Relaxed structures: Pm-3m YbHg(100) on Fm-3m TaN(100)

4 cells of YbHg(100) on 5 of TaN(100), with [001] along [01-3]; the film is strained by −4.6% and −4.6% in the plane and +6.8% along its normal. The learned potential PET-MAD placed the film on the substrate, for up to three pairs of terminations. DFT then relaxed up to 6 Å on each side of the interface, with the rest of the substrate held and the rest of the film rigid, and the same atoms of each slab alone.

The interface (16 Hg, 30 N, 30 Ta and 16 Yb atoms), relaxed in r2SCAN+rVV10:
92
Lattice="3.1032 6.2063 0 -6.2063 3.1032 0 0 0 43.2" pbc="T T F"
N -3.381 3.003 7.469
N -0.277 3.003 7.469
N -3.381 6.106 7.469
N -0.277 6.106 7.469
N 2.826 6.106 7.469
Ta -1.831 1.448 7.83
Ta -4.934 4.551 7.83
Ta -1.831 4.551 7.83
Ta 1.272 4.551 7.83
Ta -1.831 7.654 7.83
Ta -3.341 3.025 9.755
Ta -0.238 3.025 9.755
Ta -3.341 6.128 9.755
Ta -0.238 6.128 9.755
Ta 2.865 6.128 9.755
N -1.789 1.476 10.007
N -4.892 4.58 10.007
N -1.789 4.58 10.007
N 1.314 4.58 10.007
N -1.789 7.683 10.007
N -3.404 3.011 12.01
N -0.301 3.011 12.01
N -3.404 6.114 12.01
N -0.301 6.114 12.01
N 2.802 6.114 12.01
Ta -1.844 1.462 12.221
Ta -4.947 4.565 12.221
Ta -1.844 4.565 12.221
Ta 1.259 4.565 12.221
Ta -1.844 7.668 12.221
Ta 0.027 0.085 14.205
Ta -3.069 3.181 14.205
Ta 0.024 3.203 14.202
Ta -3.076 6.303 14.206
Ta 0.025 6.299 14.213
N -4.647 4.74 14.502
N -1.543 1.63 14.562
N -1.55 4.738 14.55
N 1.554 4.736 14.555
N -1.548 7.839 14.567
N -0.083 0.052 16.468
N -3.193 3.144 16.468
N -0.044 3.148 16.469
N -3.165 6.216 16.479
N -0.067 6.242 16.504
Ta -4.751 4.67 16.7
Ta -1.64 1.595 16.771
Ta -1.621 4.669 16.768
Ta 1.486 4.688 16.773
Ta -1.634 7.78 16.776
Ta -3.107 3.131 18.735
Ta -0.136 3.11 18.733
Ta 3.073 6.165 18.738
Ta -3.164 6.312 18.731
Ta -0.052 6.234 18.804
N -4.699 4.695 18.909
N -1.568 1.537 19.093
N 1.456 4.646 19.086
N -1.646 4.721 19.075
N -1.565 7.817 19.109
Yb -1.127 1.327 21.387
Yb 1.262 4.175 21.373
Yb -2.095 4.894 21.373
Yb -1.376 8.257 21.405
Hg -4.722 4.672 23.296
Hg -0.064 6.202 23.356
Hg -1.644 3.106 23.716
Hg -3.181 7.767 23.721
Yb -0.851 0.778 25.491
Yb -3.953 2.334 25.492
Yb 0.689 3.879 25.488
Yb -2.408 5.442 25.489
Hg -1.63 3.108 27.393
Hg -4.733 4.66 27.393
Hg -0.078 6.211 27.393
Hg -3.182 7.763 27.393
Yb -0.854 0.781 29.335
Yb -3.957 2.332 29.335
Yb 0.697 3.884 29.335
Yb -2.406 5.435 29.335
Hg -1.628 3.11 31.388
Hg -4.731 4.661 31.388
Hg -0.076 6.213 31.388
Hg -3.179 7.765 31.388
Yb -0.852 0.779 33.384
Yb -3.955 2.33 33.384
Yb 0.7 3.882 33.384
Yb -2.403 5.434 33.384
Hg -1.625 3.102 35.385
Hg -4.728 4.653 35.385
Hg -0.074 6.205 35.385
Hg -3.177 7.756 35.385

The strained slab of Pm-3m YbHg(100) alone (16 Hg and 16 Yb atoms), relaxed in r2SCAN+rVV10:
32
Lattice="3.1032 6.2063 0 -6.2063 3.1032 0 0 0 28" pbc="T T F"
Yb -1.028 0.701 7.333
Yb -4.131 2.253 7.328
Yb 0.524 3.804 7.335
Yb -2.579 5.356 7.33
Hg -1.806 3.029 9.162
Hg -4.905 4.578 9.162
Hg -0.253 6.133 9.162
Hg -3.353 7.682 9.162
Yb -1.028 0.701 11.129
Yb -4.131 2.252 11.131
Yb 0.524 3.804 11.128
Yb -2.579 5.355 11.13
Hg -1.804 3.028 13.049
Hg -4.907 4.579 13.049
Hg -0.252 6.131 13.049
Hg -3.355 7.683 13.049
Yb -1.028 0.701 14.991
Yb -4.131 2.252 14.991
Yb 0.524 3.804 14.991
Yb -2.579 5.355 14.991
Hg -1.802 3.03 17.045
Hg -4.905 4.581 17.045
Hg -0.25 6.133 17.045
Hg -3.353 7.684 17.045
Yb -1.025 0.699 19.04
Yb -4.129 2.25 19.04
Yb 0.526 3.802 19.04
Yb -2.577 5.353 19.04
Hg -1.799 3.022 21.041
Hg -4.902 4.573 21.041
Hg -0.247 6.125 21.041
Hg -3.35 7.676 21.041

The interface (16 Hg, 30 N, 30 Ta and 16 Yb atoms), relaxed in r2SCAN+rVV10:
92
Lattice="3.1032 6.2063 0 -6.2063 3.1032 0 0 0 43.2" pbc="T T F"
N -3.381 3.003 7.514
N -0.277 3.003 7.514
N -3.381 6.106 7.514
N -0.277 6.106 7.514
N 2.826 6.106 7.514
Ta -1.831 1.448 7.875
Ta -4.934 4.551 7.875
Ta -1.831 4.551 7.875
Ta 1.272 4.551 7.875
Ta -1.831 7.654 7.875
Ta -3.341 3.025 9.801
Ta -0.238 3.025 9.801
Ta -3.341 6.128 9.801
Ta -0.238 6.128 9.801
Ta 2.865 6.128 9.801
N -1.789 1.476 10.052
N -4.892 4.58 10.052
N -1.789 4.58 10.052
N 1.314 4.58 10.052
N -1.789 7.683 10.052
N -3.404 3.011 12.055
N -0.301 3.011 12.055
N -3.404 6.114 12.055
N -0.301 6.114 12.055
N 2.802 6.114 12.055
Ta -1.844 1.462 12.267
Ta -4.947 4.565 12.267
Ta -1.844 4.565 12.267
Ta 1.259 4.565 12.267
Ta -1.844 7.668 12.267
Ta 0.023 6.31 14.223
Ta 0.015 0.114 14.25
Ta -3.103 3.227 14.255
Ta 0.01 3.205 14.269
Ta -3.094 6.294 14.272
N -1.55 7.852 14.515
N -1.568 1.653 14.563
N -4.67 4.746 14.642
N -1.549 4.748 14.584
N 1.551 4.76 14.552
N 3.077 6.188 16.514
N -3.243 6.317 16.521
N -0.107 6.261 16.458
N -3.138 3.113 16.595
N -0.117 3.158 16.556
Ta -1.616 7.736 16.711
Ta -1.603 1.479 16.767
Ta 1.373 4.738 16.752
Ta -1.664 4.772 16.796
Ta -4.734 4.687 16.851
Ta 0.003 0.116 18.802
Ta -3.184 3.282 18.845
Ta -3.205 6.16 18.816
Ta -0.065 6.207 18.764
N -1.621 7.802 18.847
N -1.67 1.652 18.933
Ta 0.007 3.032 18.852
N 1.568 4.697 18.908
N -1.537 4.619 19.005
N -4.708 4.691 19.226
Hg -3.666 2.207 21.543
Hg 0.579 4.111 21.543
Hg -2.147 5.737 21.542
Hg -0.94 0.61 21.55
Yb -4.647 4.713 23.014
Yb -1.542 3.168 23.436
Yb -3.095 7.813 23.463
Yb 0.012 6.263 23.71
Hg -0.63 0.883 25.324
Hg -3.904 2.522 25.321
Hg 0.823 3.799 25.327
Hg -2.449 5.442 25.329
Yb -1.538 3.161 27.292
Yb -4.642 4.713 27.292
Yb 0.013 6.264 27.292
Yb -3.09 7.816 27.292
Hg -0.763 0.834 29.234
Hg -3.866 2.385 29.234
Hg 0.789 3.937 29.234
Hg -2.314 5.488 29.234
Yb -1.537 3.16 31.279
Yb -4.64 4.711 31.279
Yb 0.015 6.263 31.279
Yb -3.089 7.814 31.279
Hg -0.76 0.833 33.357
Hg -3.863 2.385 33.357
Hg 0.792 3.936 33.357
Hg -2.311 5.488 33.357
Yb -1.535 3.159 35.311
Yb -4.638 4.711 35.311
Yb 0.017 6.262 35.311
Yb -3.086 7.814 35.311

The strained slab of Pm-3m YbHg(100) alone (16 Hg and 16 Yb atoms), relaxed in r2SCAN+rVV10:
32
Lattice="3.1032 6.2063 0 -6.2063 3.1032 0 0 0 28" pbc="T T F"
Hg -1.013 0.978 7.171
Hg -4.116 2.529 7.171
Hg 0.539 4.081 7.171
Hg -2.564 5.633 7.171
Yb -1.789 3.306 9.125
Yb -4.892 4.857 9.125
Yb -0.237 6.409 9.125
Yb -3.341 7.961 9.125
Hg -1.014 0.979 11.05
Hg -4.117 2.53 11.05
Hg 0.538 4.082 11.05
Hg -2.565 5.634 11.05
Yb -1.79 3.306 13.016
Yb -4.893 4.858 13.016
Yb -0.238 6.41 13.016
Yb -3.341 7.961 13.016
Hg -1.014 0.979 14.957
Hg -4.117 2.531 14.957
Hg 0.538 4.082 14.957
Hg -2.566 5.634 14.957
Yb -1.788 3.305 17.003
Yb -4.892 4.857 17.003
Yb -0.237 6.408 17.003
Yb -3.34 7.96 17.003
Hg -1.011 0.979 19.08
Hg -4.114 2.53 19.08
Hg 0.541 4.082 19.08
Hg -2.563 5.634 19.08
Yb -1.786 3.305 21.034
Yb -4.889 4.856 21.034
Yb -0.235 6.408 21.034
Yb -3.338 7.959 21.034
